Relaxed structures from a DFT study of these cases:
- a 2-atom Ni cluster on bare cubic TaN(100), distorted
- a single Ni adatom on bare cubic TaN(100), distorted
- a 3-atom Ni cluster on bare cubic TaN(100), distorted
- a 4-atom Ni cluster on bare cubic TaN(100), distorted
- a 5-atom Ni cluster on bare cubic TaN(100), distorted
- a 6-atom Ni cluster on bare cubic TaN(100), distorted

They can include metastable forms and reference structures, such as a clean host or a free molecule. Learned potentials proposed many of the starting structures, and made any amorphous part.

A slab (N48Ni5Ta48, net moment 0.6 μB), relaxed in r2SCAN+rVV10 with the first 32 atoms held:
101
Lattice="12.4087 0 0 0 12.4087 0 0 0 23.4" pbc="T T F"
N 0 0 2
N 3.102 0 2
N 6.204 0 2
N 9.307 0 2
Ta 1.551 1.551 2
Ta 4.653 1.551 2
Ta 7.755 1.551 2
Ta 10.858 1.551 2
N 0 3.102 2
N 3.102 3.102 2
N 6.204 3.102 2
N 9.307 3.102 2
Ta 1.551 4.653 2
Ta 4.653 4.653 2
Ta 7.755 4.653 2
Ta 10.858 4.653 2
N 0 6.204 2
N 3.102 6.204 2
N 6.204 6.204 2
N 9.307 6.204 2
Ta 1.551 7.755 2
Ta 4.653 7.755 2
Ta 7.755 7.755 2
Ta 10.858 7.755 2
N 0 9.306 2
N 3.102 9.306 2
N 6.204 9.306 2
N 9.307 9.306 2
Ta 1.551 10.858 2
Ta 4.653 10.858 2
Ta 7.755 10.858 2
Ta 10.858 10.858 2
Ta 9.154 0.022 4.139
N 4.591 1.382 4.126
N 10.878 1.375 4.139
N 7.755 1.738 4.109
Ta 3.261 3.135 4.12
Ta 12.25 3.114 4.104
N 7.752 4.459 4.13
N 4.661 4.846 4.114
N 10.874 4.835 4.138
Ta 0.179 6.249 4.094
Ta 2.923 6.234 4.121
N 4.681 7.577 4.126
N 7.775 7.941 4.106
Ta 3.277 9.281 4.138
Ta 9.475 9.32 4.108
N 1.578 10.653 4.118
N 4.602 11.049 4.105
N 10.844 11.039 4.134
Ta 2.884 12.407 4.124
Ta 6.3 0.02 4.234
N 1.558 1.738 4.15
Ta 6.06 3.099 4.218
Ta 9.466 3.103 4.213
N 1.545 4.533 4.218
Ta 6.343 6.202 4.231
Ta 9.153 6.191 4.17
N 10.819 7.588 4.162
N 1.585 7.94 4.212
Ta 6.072 9.325 4.226
N 7.779 10.708 4.151
Ta 0.14 12.397 4.234
Ta 12.293 9.287 4.261
Ta 7.699 1.518 6.219
Ta 4.764 1.581 6.248
N 12.389 3.078 6.249
Ta 4.806 4.61 6.243
Ta 7.718 4.639 6.22
N 3.223 6.214 6.229
N 12.36 6.205 6.217
Ta 7.709 7.702 6.205
Ta 4.757 7.817 6.231
Ta 4.756 10.842 6.2
Ta 10.94 10.801 6.236
Ta 1.477 10.897 6.204
Ta 7.664 10.906 6.237
Ta 1.434 1.441 6.317
Ta 10.771 1.605 6.252
N 3.212 3.098 6.292
Ta 10.752 4.611 6.327
Ta 10.954 7.863 6.28
Ta 1.414 7.896 6.401
N 3.123 9.335 6.379
N 9.304 9.327 6.397
N 3.102 12.393 6.353
N 9.222 3.086 6.538
N 9.3 6.229 6.453
N 9.288 12.382 6.465
N 12.321 0.01 6.584
Ta 1.632 4.646 6.581
N 6.214 6.208 6.637
N 6.28 9.314 6.644
N 6.181 0.006 6.708
N 6.263 3.078 6.699
N 0.018 9.391 6.778
Ni 2.548 2.877 8.047
Ni 2.611 6.409 8.003
Ni 0.029 3.406 8.073
Ni 0.105 5.996 8.055
Ni 1.657 4.669 9.193

A slab (N48Ni5Ta48), relaxed in RPBE with the first 32 atoms held:
101
Lattice="12.4087 0 0 0 12.4087 0 0 0 23.4" pbc="T T F"
N 0 0 2
N 3.102 0 2
N 6.204 0 2
N 9.307 0 2
Ta 1.551 1.551 2
Ta 4.653 1.551 2
Ta 7.755 1.551 2
Ta 10.858 1.551 2
N 0 3.102 2
N 3.102 3.102 2
N 6.204 3.102 2
N 9.307 3.102 2
Ta 1.551 4.653 2
Ta 4.653 4.653 2
Ta 7.755 4.653 2
Ta 10.858 4.653 2
N 0 6.204 2
N 3.102 6.204 2
N 6.204 6.204 2
N 9.307 6.204 2
Ta 1.551 7.755 2
Ta 4.653 7.755 2
Ta 7.755 7.755 2
Ta 10.858 7.755 2
N 0 9.306 2
N 3.102 9.306 2
N 6.204 9.306 2
N 9.307 9.306 2
Ta 1.551 10.858 2
Ta 4.653 10.858 2
Ta 7.755 10.858 2
Ta 10.858 10.858 2
Ta 12.279 3.117 4.137
Ta 0.135 6.214 4.139
N 1.546 10.668 4.143
Ta 6.302 0.025 4.227
Ta 9.16 0.018 4.187
N 4.593 1.395 4.181
N 10.871 1.392 4.186
N 1.557 1.71 4.183
N 7.762 1.72 4.161
Ta 3.227 3.132 4.16
N 7.756 4.466 4.155
N 4.653 4.815 4.177
N 10.857 4.809 4.199
Ta 2.968 6.234 4.152
Ta 6.333 6.189 4.245
Ta 9.151 6.181 4.213
N 4.683 7.597 4.193
N 10.82 7.587 4.18
N 1.539 7.899 4.23
N 7.769 7.896 4.15
Ta 3.213 9.268 4.207
Ta 9.436 9.306 4.213
N 7.766 10.73 4.157
N 4.62 11.007 4.159
N 10.84 11.02 4.178
Ta 2.924 12.393 4.175
Ta 6.084 3.089 4.277
Ta 9.446 3.097 4.311
N 1.551 4.55 4.256
Ta 6.11 9.307 4.269
Ta 12.281 9.289 4.298
Ta 0.115 12.401 4.26
Ta 7.731 1.597 6.321
N 0.01 3.113 6.338
Ta 7.73 4.603 6.311
N 3.182 6.216 6.315
N 12.381 6.203 6.321
Ta 7.67 7.835 6.316
Ta 4.745 10.777 6.305
Ta 7.657 10.79 6.319
Ta 10.908 10.812 6.33
Ta 1.477 10.856 6.28
Ta 1.468 1.433 6.397
Ta 4.763 1.621 6.355
Ta 10.782 1.626 6.372
N 3.167 3.1 6.383
Ta 4.793 4.589 6.351
Ta 10.767 4.587 6.427
Ta 4.763 7.849 6.363
Ta 10.895 7.843 6.351
N 3.109 12.377 6.432
N 9.284 6.233 6.501
Ta 1.439 7.886 6.457
N 3.109 9.337 6.535
N 9.278 12.39 6.518
N 9.298 9.33 6.62
N 6.203 0.001 6.662
N 6.226 6.213 6.66
N 12.337 12.407 6.651
N 9.247 3.096 6.77
Ta 1.644 4.656 6.785
N 6.25 3.088 6.904
N 12.394 9.362 6.866
N 6.223 9.325 6.994
Ni 2.64 2.803 8.219
Ni 0.069 3.248 8.235
Ni 0.073 6.02 8.222
Ni 2.682 6.453 8.179
Ni 1.69 4.65 9.355

A slab (N48Ni5Ta48, net moment 1.6 μB), relaxed in r2SCAN+rVV10 with the first 32 atoms held:
101
Lattice="12.4087 0 0 0 12.4087 0 0 0 23.4" pbc="T T F"
N 0 0 2
N 3.102 0 2
N 6.204 0 2
N 9.307 0 2
Ta 1.551 1.551 2
Ta 4.653 1.551 2
Ta 7.755 1.551 2
Ta 10.858 1.551 2
N 0 3.102 2
N 3.102 3.102 2
N 6.204 3.102 2
N 9.307 3.102 2
Ta 1.551 4.653 2
Ta 4.653 4.653 2
Ta 7.755 4.653 2
Ta 10.858 4.653 2
N 0 6.204 2
N 3.102 6.204 2
N 6.204 6.204 2
N 9.307 6.204 2
Ta 1.551 7.755 2
Ta 4.653 7.755 2
Ta 7.755 7.755 2
Ta 10.858 7.755 2
N 0 9.306 2
N 3.102 9.306 2
N 6.204 9.306 2
N 9.307 9.306 2
Ta 1.551 10.858 2
Ta 4.653 10.858 2
Ta 7.755 10.858 2
Ta 10.858 10.858 2
Ta 2.886 -0.001 4.141
N 4.595 1.355 4.148
N 10.817 1.381 4.15
N 1.577 1.748 4.095
Ta 6.028 3.065 4.116
Ta 9.473 3.122 4.107
N 1.562 4.46 4.124
N 7.735 4.496 4.138
N 4.685 4.834 4.131
Ta 6.393 6.247 4.096
Ta 9.155 6.231 4.112
N 4.623 7.559 4.118
N 10.864 7.602 4.147
N 1.579 7.924 4.099
Ta 3.281 9.297 4.147
Ta 9.435 9.308 4.135
N 1.572 10.672 4.141
N 7.729 10.688 4.143
N 4.615 11.038 4.111
N 10.838 11.037 4.13
Ta 9.127 12.399 4.116
Ta 0.122 0.009 4.185
N 7.771 1.711 4.163
Ta 3.292 3.108 4.172
Ta 12.282 3.108 4.242
N 10.854 4.835 4.162
Ta 0.134 6.191 4.218
Ta 2.926 6.185 4.155
N 7.772 7.945 4.229
Ta 12.299 9.315 4.245
Ta 6.299 0.012 4.273
Ta 6.062 9.287 4.254
Ta 1.479 1.582 6.201
N 9.325 3.022 6.25
Ta 1.452 4.614 6.217
N 9.438 6.265 6.234
Ta 1.467 7.784 6.211
Ta 4.699 7.862 6.23
Ta 1.471 10.791 6.237
Ta 10.977 10.762 6.229
Ta 4.739 10.852 6.219
Ta 7.677 10.945 6.236
Ta 7.64 1.445 6.333
Ta 4.722 1.461 6.263
Ta 10.986 1.629 6.26
N 6.168 3.067 6.293
Ta 4.592 4.615 6.315
Ta 10.975 4.557 6.337
Ta 7.726 4.714 6.324
N 6.081 6.252 6.259
Ta 10.983 7.86 6.257
N 3.1 3.07 6.447
N 3.059 6.189 6.398
Ta 7.702 7.753 6.409
N 9.312 9.325 6.411
N 3.063 12.392 6.401
N 9.31 12.401 6.368
N 3.106 9.334 6.475
N 12.393 6.205 6.572
N 6.254 9.325 6.631
N 12.398 12.392 6.568
N 0.065 3.078 6.794
N 0.059 9.315 6.835
N 6.148 12.362 6.783
Ni 8.991 3.464 8.044
Ni 8.891 6.039 8.029
Ni 6.459 3.448 8.085
Ni 6.402 5.925 8.072
Ni 7.75 4.715 9.552

A slab (N48Ni5Ta48, net moment 0.5 μB), relaxed in RPBE with the first 32 atoms held:
101
Lattice="12.4087 0 0 0 12.4087 0 0 0 23.4" pbc="T T F"
N 0 0 2
N 3.102 0 2
N 6.204 0 2
N 9.307 0 2
Ta 1.551 1.551 2
Ta 4.653 1.551 2
Ta 7.755 1.551 2
Ta 10.858 1.551 2
N 0 3.102 2
N 3.102 3.102 2
N 6.204 3.102 2
N 9.307 3.102 2
Ta 1.551 4.653 2
Ta 4.653 4.653 2
Ta 7.755 4.653 2
Ta 10.858 4.653 2
N 0 6.204 2
N 3.102 6.204 2
N 6.204 6.204 2
N 9.307 6.204 2
Ta 1.551 7.755 2
Ta 4.653 7.755 2
Ta 7.755 7.755 2
Ta 10.858 7.755 2
N 0 9.306 2
N 3.102 9.306 2
N 6.204 9.306 2
N 9.307 9.306 2
Ta 1.551 10.858 2
Ta 4.653 10.858 2
Ta 7.755 10.858 2
Ta 10.858 10.858 2
Ta 9.467 3.125 4.138
Ta 6.334 6.262 4.12
Ta 9.18 6.26 4.138
N 1.574 7.895 4.147
Ta 0.109 0.014 4.226
N 4.648 1.381 4.166
N 10.81 1.391 4.183
N 1.569 1.716 4.153
N 7.776 1.714 4.191
Ta 6.061 3.091 4.154
N 1.547 4.465 4.154
N 7.747 4.542 4.207
N 4.677 4.817 4.185
N 10.85 4.822 4.216
Ta 2.947 6.172 4.22
N 4.601 7.586 4.185
N 10.881 7.614 4.189
Ta 3.239 9.313 4.194
Ta 9.409 9.296 4.217
N 1.558 10.714 4.165
N 7.731 10.687 4.16
N 4.662 11.018 4.175
N 10.843 11.012 4.158
Ta 2.952 12.405 4.187
Ta 9.143 12.391 4.187
Ta 6.326 0.011 4.306
Ta 3.245 3.105 4.29
Ta 12.288 3.1 4.279
Ta 0.123 6.181 4.253
N 7.761 7.912 4.316
Ta 6.091 9.275 4.309
Ta 12.317 9.314 4.273
Ta 1.516 1.594 6.307
Ta 4.613 1.581 6.338
Ta 1.514 4.605 6.308
N 6.148 6.234 6.333
N 9.375 6.266 6.296
Ta 1.47 7.816 6.306
Ta 1.458 10.801 6.326
Ta 4.716 10.82 6.325
Ta 10.935 10.784 6.309
Ta 7.696 10.883 6.307
Ta 7.69 1.458 6.391
Ta 10.973 1.623 6.351
N 9.328 3.041 6.352
N 6.169 3.066 6.416
Ta 4.561 4.592 6.4
Ta 10.973 4.583 6.435
Ta 7.758 4.665 6.433
Ta 4.708 7.853 6.351
Ta 10.964 7.852 6.352
N 3.082 6.226 6.51
Ta 7.682 7.874 6.515
N 3.068 12.381 6.513
N 9.321 12.404 6.491
N 3.096 9.329 6.592
N 9.312 9.325 6.595
N 3.068 3.082 6.732
N 0.005 6.206 6.655
N 6.142 12.406 6.724
N 12.407 12.407 6.668
N 0.053 3.088 6.9
N 6.208 9.361 6.867
N 0.027 9.328 6.965
Ni 9.061 3.423 8.211
Ni 6.441 5.982 8.2
Ni 9.008 6.011 8.152
Ni 6.498 3.427 8.257
Ni 7.794 4.744 9.746

A slab (N48Ni6Ta48), relaxed in PBEsol with the first 32 atoms held:
102
Lattice="12.4087 0 0 0 12.4087 0 0 0 23.4" pbc="T T F"
N 0 0 2
N 3.102 0 2
N 6.204 0 2
N 9.307 0 2
Ta 1.551 1.551 2
Ta 4.653 1.551 2
Ta 7.755 1.551 2
Ta 10.858 1.551 2
N 0 3.102 2
N 3.102 3.102 2
N 6.204 3.102 2
N 9.307 3.102 2
Ta 1.551 4.653 2
Ta 4.653 4.653 2
Ta 7.755 4.653 2
Ta 10.858 4.653 2
N 0 6.204 2
N 3.102 6.204 2
N 6.204 6.204 2
N 9.307 6.204 2
Ta 1.551 7.755 2
Ta 4.653 7.755 2
Ta 7.755 7.755 2
Ta 10.858 7.755 2
N 0 9.306 2
N 3.102 9.306 2
N 6.204 9.306 2
N 9.307 9.306 2
Ta 1.551 10.858 2
Ta 4.653 10.858 2
Ta 7.755 10.858 2
Ta 10.858 10.858 2
N 4.676 1.384 4.114
N 10.874 1.387 4.119
N 1.543 1.726 4.112
N 7.744 1.705 4.12
N 1.56 4.485 4.147
N 7.754 4.506 4.114
N 4.653 4.826 4.115
N 10.857 4.816 4.125
Ta 0.16 6.183 4.114
Ta 2.948 6.2 4.138
N 4.641 7.596 4.131
N 1.548 7.92 4.105
N 7.753 7.925 4.111
Ta 3.245 9.316 4.112
Ta 12.23 9.313 4.082
N 1.549 10.699 4.139
N 7.768 10.684 4.107
N 4.646 11.032 4.112
Ta 0.16 -0.001 4.156
Ta 2.962 0.011 4.173
Ta 3.219 3.111 4.21
Ta 6.071 3.11 4.163
Ta 9.426 3.099 4.188
Ta 12.283 3.113 4.166
Ta 6.341 6.215 4.163
Ta 9.187 6.22 4.182
N 10.88 7.585 4.156
Ta 6.069 9.307 4.198
Ta 9.444 9.297 4.196
N 10.871 11.025 4.16
Ta 6.358 12.401 4.154
Ta 9.191 12.397 4.175
Ta 1.625 1.586 6.213
Ta 4.618 1.591 6.206
Ta 7.807 1.565 6.213
Ta 10.784 1.638 6.216
Ta 4.669 4.558 6.216
Ta 7.79 4.622 6.207
Ta 10.756 4.569 6.225
Ta 7.774 7.771 6.205
N 12.404 9.307 6.196
Ta 4.745 10.833 6.223
Ta 7.769 10.834 6.201
N 12.396 0.127 6.346
Ta 1.604 4.607 6.299
N 3.226 6.14 6.339
N 12.32 6.113 6.255
Ta 1.544 7.773 6.266
Ta 4.709 7.805 6.278
Ta 10.772 7.787 6.312
N 3.175 9.352 6.328
Ta 10.76 10.756 6.324
Ta 1.688 10.902 6.325
N 3.175 0.017 6.475
N 6.236 0.024 6.462
N 6.231 3.068 6.511
N 12.395 3.109 6.473
N 6.226 6.185 6.452
N 9.284 6.191 6.519
N 9.315 12.4 6.5
N 3.135 3.102 6.633
N 6.245 9.309 6.57
N 9.247 9.297 6.613
N 9.246 3.091 6.67
Ni 0.215 6.644 8.005
Ni 0.165 9.217 8.044
Ni 0.065 11.657 7.991
Ni 2.688 6.58 8.07
Ni 2.702 9.073 8.097
Ni 1.387 7.886 9.548

A slab (N48Ni6Ta48), relaxed in PBEsol with the first 32 atoms held:
102
Lattice="12.4087 0 0 0 12.4087 0 0 0 23.4" pbc="T T F"
N 0 0 2
N 3.102 0 2
N 6.204 0 2
N 9.307 0 2
Ta 1.551 1.551 2
Ta 4.653 1.551 2
Ta 7.755 1.551 2
Ta 10.858 1.551 2
N 0 3.102 2
N 3.102 3.102 2
N 6.204 3.102 2
N 9.307 3.102 2
Ta 1.551 4.653 2
Ta 4.653 4.653 2
Ta 7.755 4.653 2
Ta 10.858 4.653 2
N 0 6.204 2
N 3.102 6.204 2
N 6.204 6.204 2
N 9.307 6.204 2
Ta 1.551 7.755 2
Ta 4.653 7.755 2
Ta 7.755 7.755 2
Ta 10.858 7.755 2
N 0 9.306 2
N 3.102 9.306 2
N 6.204 9.306 2
N 9.307 9.306 2
Ta 1.551 10.858 2
Ta 4.653 10.858 2
Ta 7.755 10.858 2
Ta 10.858 10.858 2
N 4.653 1.364 4.099
N 10.853 1.408 4.121
N 1.548 1.715 4.108
N 7.773 1.716 4.105
Ta 3.272 3.091 4.131
Ta 6.046 3.091 4.136
N 1.579 4.487 4.128
N 7.735 4.486 4.126
N 4.657 4.791 4.109
N 10.863 4.835 4.105
Ta 2.961 6.21 4.1
Ta 6.348 6.206 4.098
N 4.655 7.602 4.141
N 10.861 7.574 4.117
N 1.557 7.923 4.145
N 7.755 7.92 4.143
Ta 3.263 9.309 4.125
Ta 6.046 9.306 4.125
N 1.55 10.694 4.11
N 7.76 10.69 4.109
N 10.855 11.017 4.111
Ta 0.122 0.004 4.201
Ta 9.178 0.001 4.194
Ta 9.446 3.119 4.158
Ta 12.281 3.119 4.167
Ta 0.157 6.209 4.219
Ta 9.155 6.205 4.218
Ta 9.446 9.3 4.156
Ta 12.276 9.298 4.162
N 4.654 11.013 4.159
Ta 2.982 12.39 4.196
Ta 6.322 12.389 4.211
Ta 1.512 1.489 6.195
Ta 4.673 1.508 6.197
Ta 7.754 1.492 6.192
Ta 10.882 1.539 6.211
Ta 10.866 4.647 6.194
N 3.198 6.019 6.192
N 6.12 6.027 6.197
Ta 10.864 7.729 6.2
Ta 10.877 10.887 6.204
Ta 1.479 10.955 6.212
Ta 7.792 10.958 6.212
Ta 1.475 4.725 6.269
Ta 7.832 4.731 6.269
Ta 4.659 7.64 6.346
Ta 1.446 7.748 6.31
Ta 7.862 7.743 6.309
N 3.006 9.391 6.254
N 6.306 9.373 6.263
Ta 4.677 10.909 6.314
N 3.096 3.071 6.369
N 6.224 3.081 6.387
N 3.079 0.003 6.542
N 0.011 3.1 6.517
N 9.305 3.089 6.481
N 9.384 6.194 6.549
N 9.326 9.318 6.473
N 12.395 9.311 6.501
N 6.225 0.004 6.602
N 9.343 0.031 6.567
N 12.367 0.027 6.631
N 12.339 6.196 6.56
Ta 4.658 4.482 6.787
Ni 2.916 6.425 7.981
Ni 6.4 6.421 7.99
Ni 5.915 8.94 8.02
Ni 3.413 8.952 8.007
Ni 4.656 4.993 9.005
Ni 4.654 7.348 9.145

A slab (N48Ni6Ta48), relaxed in PBEsol with the first 32 atoms held:
102
Lattice="12.4087 0 0 0 12.4087 0 0 0 23.4" pbc="T T F"
N 0 0 2
N 3.102 0 2
N 6.204 0 2
N 9.307 0 2
Ta 1.551 1.551 2
Ta 4.653 1.551 2
Ta 7.755 1.551 2
Ta 10.858 1.551 2
N 0 3.102 2
N 3.102 3.102 2
N 6.204 3.102 2
N 9.307 3.102 2
Ta 1.551 4.653 2
Ta 4.653 4.653 2
Ta 7.755 4.653 2
Ta 10.858 4.653 2
N 0 6.204 2
N 3.102 6.204 2
N 6.204 6.204 2
N 9.307 6.204 2
Ta 1.551 7.755 2
Ta 4.653 7.755 2
Ta 7.755 7.755 2
Ta 10.858 7.755 2
N 0 9.306 2
N 3.102 9.306 2
N 6.204 9.306 2
N 9.307 9.306 2
Ta 1.551 10.858 2
Ta 4.653 10.858 2
Ta 7.755 10.858 2
Ta 10.858 10.858 2
N 4.66 1.384 4.135
N 10.844 1.388 4.119
N 1.533 1.719 4.101
Ta 3.257 3.087 4.122
Ta 6.055 3.087 4.085
Ta 9.466 3.114 4.128
N 1.56 4.478 4.112
N 7.751 4.488 4.136
N 4.67 4.772 4.14
N 10.845 4.838 4.142
Ta 6.354 6.216 4.1
Ta 9.134 6.203 4.142
N 4.637 7.592 4.122
N 10.854 7.588 4.113
N 1.59 7.907 4.109
Ta 3.262 9.313 4.135
Ta 9.454 9.309 4.137
N 1.58 10.704 4.129
N 7.751 10.687 4.113
N 4.658 11.03 4.114
N 10.856 11.021 4.116
Ta 9.151 12.397 4.128
Ta 0.119 0 4.212
Ta 2.971 0.015 4.159
Ta 6.339 0.016 4.235
N 7.785 1.706 4.154
Ta 12.268 3.119 4.194
Ta 0.122 6.193 4.206
Ta 2.987 6.177 4.151
N 7.772 7.927 4.156
Ta 6.084 9.281 4.222
Ta 12.311 9.308 4.193
Ta 1.502 1.496 6.189
Ta 10.977 1.546 6.216
N 6.109 3.154 6.216
Ta 1.48 4.671 6.206
N 6.029 6.111 6.195
Ta 1.5 7.75 6.195
Ta 10.971 7.837 6.204
Ta 4.698 10.827 6.204
Ta 10.953 10.825 6.21
Ta 1.5 10.867 6.224
Ta 7.698 10.912 6.201
Ta 4.716 1.518 6.281
Ta 7.709 1.478 6.31
N 9.377 3.014 6.284
Ta 10.946 4.625 6.281
Ta 7.637 4.67 6.335
N 9.427 6.3 6.265
Ta 4.722 7.809 6.258
Ta 7.739 7.826 6.332
N 3.095 3.094 6.356
N 3.075 6.196 6.414
N 3.108 9.308 6.446
N 9.323 9.325 6.426
N 9.318 12.397 6.41
N 3.099 12.394 6.472
N 0.052 3.077 6.59
N 12.398 6.226 6.582
N 6.23 9.355 6.563
N 0.006 12.379 6.641
N 6.164 12.36 6.59
N 0.068 9.327 6.657
Ta 4.526 4.637 6.777
Ni 6.375 2.949 8.036
Ni 8.913 3.418 8.033
Ni 8.883 5.944 8.004
Ni 6.408 6.386 7.999
Ni 4.965 4.68 9.017
Ni 7.334 4.67 9.195

A slab (N48Ni6Ta48), relaxed in PBEsol with the first 32 atoms held:
102
Lattice="12.4087 0 0 0 12.4087 0 0 0 23.4" pbc="T T F"
N 0 0 2
N 3.102 0 2
N 6.204 0 2
N 9.307 0 2
Ta 1.551 1.551 2
Ta 4.653 1.551 2
Ta 7.755 1.551 2
Ta 10.858 1.551 2
N 0 3.102 2
N 3.102 3.102 2
N 6.204 3.102 2
N 9.307 3.102 2
Ta 1.551 4.653 2
Ta 4.653 4.653 2
Ta 7.755 4.653 2
Ta 10.858 4.653 2
N 0 6.204 2
N 3.102 6.204 2
N 6.204 6.204 2
N 9.307 6.204 2
Ta 1.551 7.755 2
Ta 4.653 7.755 2
Ta 7.755 7.755 2
Ta 10.858 7.755 2
N 0 9.306 2
N 3.102 9.306 2
N 6.204 9.306 2
N 9.307 9.306 2
Ta 1.551 10.858 2
Ta 4.653 10.858 2
Ta 7.755 10.858 2
Ta 10.858 10.858 2
N 4.454 1.349 4.096
N 1.517 1.539 4.081
N 7.904 1.525 4.105
N 10.943 1.454 4.138
Ta 6.123 3.025 4.141
N 7.636 4.533 4.103
N 1.552 4.681 4.088
N 4.645 4.775 4.106
N 10.986 4.844 4.078
Ta 9.192 6.099 4.12
Ta 0.166 6.409 4.15
Ta 2.912 6.439 4.149
N 10.789 7.689 4.096
N 4.559 7.843 4.125
N 7.944 7.885 4.071
Ta 0.006 9.316 4.149
N 4.646 10.823 4.078
N 7.788 10.859 4.09
Ta 2.912 12.22 4.127
Ta 6.225 0.073 4.152
Ta 3.178 3.12 4.161
Ta 9.42 3.119 4.17
Ta 12.349 3.107 4.193
Ta 6.225 6.308 4.167
Ta 6.223 9.244 4.198
Ta 2.859 9.324 4.201
Ta 9.51 9.473 4.154
Ta 0.011 12.168 4.222
Ta 9.538 12.222 4.162
N 1.413 10.716 4.923
N 1.504 7.944 5.064
N 11.041 10.799 5.065
N 3.224 6.043 6.145
N 9.176 0.155 6.2
Ta 7.665 1.64 6.213
Ta 4.76 1.653 6.208
Ta 1.616 1.777 6.173
Ta 7.715 4.533 6.189
Ta 10.778 4.507 6.164
Ta 1.571 4.601 6.198
Ta 7.622 7.673 6.178
Ta 7.721 10.873 6.202
Ta 4.893 10.95 6.165
N 0.207 0.274 6.326
Ta 10.92 1.614 6.28
Ta 4.721 4.543 6.285
N 12.28 6.03 6.339
Ta 10.645 7.51 6.274
Ta 4.688 7.91 6.31
N 3.232 0.13 6.399
N 9.158 9.163 6.36
N 3.367 9.539 6.362
N 9.264 3.039 6.529
N 6.244 6.091 6.475
N 9.174 6.052 6.476
N 6.268 0.103 6.553
N 3.19 3.143 6.559
N 12.4 3.141 6.597
N 6.258 9.327 6.553
N 6.227 3.107 6.762
Ta 1.847 11.093 6.794
Ta 0.967 7.648 6.981
Ta 10.815 10.207 6.979
N 11.606 8.435 7.779
Ni 2.969 6.471 7.88
Ni 9.696 12.143 7.868
Ni 2.793 8.902 7.999
Ni 12.093 12.047 7.961
Ni 5.369 6.444 8.09
Ni 0.494 9.745 8.298

A slab (N48Ni6Ta48), relaxed in PBEsol with the first 32 atoms held:
102
Lattice="12.4087 0 0 0 12.4087 0 0 0 23.4" pbc="T T F"
N 0 0 2
N 3.102 0 2
N 6.204 0 2
N 9.307 0 2
Ta 1.551 1.551 2
Ta 4.653 1.551 2
Ta 7.755 1.551 2
Ta 10.858 1.551 2
N 0 3.102 2
N 3.102 3.102 2
N 6.204 3.102 2
N 9.307 3.102 2
Ta 1.551 4.653 2
Ta 4.653 4.653 2
Ta 7.755 4.653 2
Ta 10.858 4.653 2
N 0 6.204 2
N 3.102 6.204 2
N 6.204 6.204 2
N 9.307 6.204 2
Ta 1.551 7.755 2
Ta 4.653 7.755 2
Ta 7.755 7.755 2
Ta 10.858 7.755 2
N 0 9.306 2
N 3.102 9.306 2
N 6.204 9.306 2
N 9.307 9.306 2
Ta 1.551 10.858 2
Ta 4.653 10.858 2
Ta 7.755 10.858 2
Ta 10.858 10.858 2
Ta 9.142 0.003 4.15
N 4.628 1.385 4.112
N 10.846 1.382 4.12
N 1.555 1.704 4.119
N 7.759 1.729 4.11
N 1.552 4.508 4.113
N 7.751 4.479 4.141
N 4.647 4.827 4.114
N 10.857 4.818 4.126
Ta 6.357 6.196 4.143
Ta 9.144 6.18 4.11
N 4.672 7.593 4.133
N 1.552 7.929 4.11
N 7.753 7.92 4.095
Ta 6.057 9.321 4.108
Ta 9.494 9.309 4.078
N 1.548 10.677 4.107
N 7.761 10.699 4.134
N 4.651 11.037 4.112
Ta 6.341 0.011 4.173
Ta 3.232 3.111 4.166
Ta 6.089 3.114 4.216
Ta 9.434 3.111 4.166
Ta 12.286 3.1 4.193
Ta 0.118 6.224 4.185
Ta 2.963 6.218 4.162
N 10.836 7.582 4.163
Ta 3.242 9.304 4.206
Ta 12.273 9.296 4.202
N 10.834 11.024 4.167
Ta 0.115 12.388 4.176
Ta 2.943 12.401 4.153
Ta 1.491 1.568 6.21
Ta 4.681 1.595 6.204
Ta 7.67 1.589 6.211
Ta 10.932 1.637 6.215
Ta 4.628 4.55 6.216
Ta 1.51 4.615 6.205
Ta 10.958 4.562 6.227
N 9.385 6.109 6.246
Ta 1.534 7.767 6.204
N 9.306 9.307 6.183
Ta 1.533 10.832 6.199
Ta 4.568 10.829 6.225
N 9.304 0.129 6.334
Ta 7.68 4.605 6.291
Ta 4.602 7.799 6.275
Ta 7.766 7.777 6.254
Ta 10.96 7.786 6.319
N 6.134 9.347 6.325
Ta 10.968 10.741 6.33
Ta 7.61 10.916 6.319
N 6.076 6.131 6.352
N 3.068 0.021 6.454
N 6.124 0.021 6.471
N 3.069 3.064 6.515
N 9.317 3.109 6.462
N 0.021 6.189 6.52
N 3.08 6.181 6.452
N 12.396 12.393 6.499
N 6.163 3.103 6.648
N 0.071 9.292 6.629
N 3.069 9.304 6.57
N 0.055 3.089 6.681
Ni 9.103 6.657 7.992
Ni 9.178 9.218 8.03
Ni 9.249 11.657 7.977
Ni 6.628 6.614 8.067
Ni 6.632 9.108 8.09
Ni 7.939 7.911 9.533
